Relaxed crystal structures

SbSe2 (C2/m), relaxed in rev-vdW-DF2:
{"group": "C2/m", "cell": {"a": 16.491, "b": 4.077, "c": 12.079, "beta": 126.6}, "sites": [["Sb", "4i", 0.116, 0, 0.4075], ["Sb", "4i", 0.1923, 0, 0.0826], ["Se", "4i", 0.1583, 0, 0.8394], ["Se", "4i", 0.2915, 0, 0.6552], ["Se", "4i", 0.4109, 0, 0.447], ["Se", "4i", 0.4659, 0, 0.065]]}

AsSe2 (C2/m), relaxed in rev-vdW-DF2:
{"group": "C2/m", "cell": {"a": 15.859, "b": 3.863, "c": 12.005, "beta": 126.34}, "sites": [["As", "4i", 0.127, 0, 0.4315], ["As", "4i", 0.1878, 0, 0.0655], ["Se", "4i", 0.1621, 0, 0.8446], ["Se", "4i", 0.299, 0, 0.6539], ["Se", "4i", 0.4066, 0, 0.4384], ["Se", "4i", 0.4655, 0, 0.0664]]}

SbTe2 (C2/m), relaxed in rev-vdW-DF2:
{"group": "C2/m", "cell": {"a": 18.118, "b": 4.334, "c": 13.045, "beta": 127.98}, "sites": [["Sb", "4i", 0.1188, 0, 0.4087], ["Sb", "4i", 0.1947, 0, 0.0809], ["Te", "4i", 0.1551, 0, 0.8322], ["Te", "4i", 0.2967, 0, 0.6623], ["Te", "4i", 0.4045, 0, 0.4437], ["Te", "4i", 0.4635, 0, 0.0694]]}

SbS2 (C2/m), relaxed in rev-vdW-DF2:
{"group": "C2/m", "cell": {"a": 15.475, "b": 3.93, "c": 11.466, "beta": 125.59}, "sites": [["Sb", "4i", 0.1142, 0, 0.405], ["Sb", "4i", 0.192, 0, 0.0859], ["S", "4i", 0.1626, 0, 0.8468], ["S", "4i", 0.2878, 0, 0.6483], ["S", "4i", 0.4184, 0, 0.4525], ["S", "4i", 0.4675, 0, 0.0588]]}

AsS2 (C2/m), relaxed in rev-vdW-DF2:
{"group": "C2/m", "cell": {"a": 14.804, "b": 3.703, "c": 11.381, "beta": 124.71}, "sites": [["As", "4i", 0.1263, 0, 0.4323], ["As", "4i", 0.1851, 0, 0.0651], ["S", "4i", 0.1668, 0, 0.8524], ["S", "4i", 0.2934, 0, 0.6467], ["S", "4i", 0.4146, 0, 0.4428], ["S", "4i", 0.4683, 0, 0.0618]]}

AsS2 (C2), relaxed in rev-vdW-DF2:
{"group": "C2", "cell": {"a": 14.574, "b": 3.964, "c": 11.328, "beta": 123.79}, "sites": [["As", "4c", 0.1292, 0, 0.4363], ["As", "4c", 0.1849, 0.9178, 0.0631], ["S", "4c", 0.0314, 0.2884, 0.9369], ["S", "4c", 0.0855, 0.375, 0.5612], ["S", "4c", 0.1681, 0.8061, 0.8544], ["S", "4c", 0.2065, 0.3897, 0.3546]]}
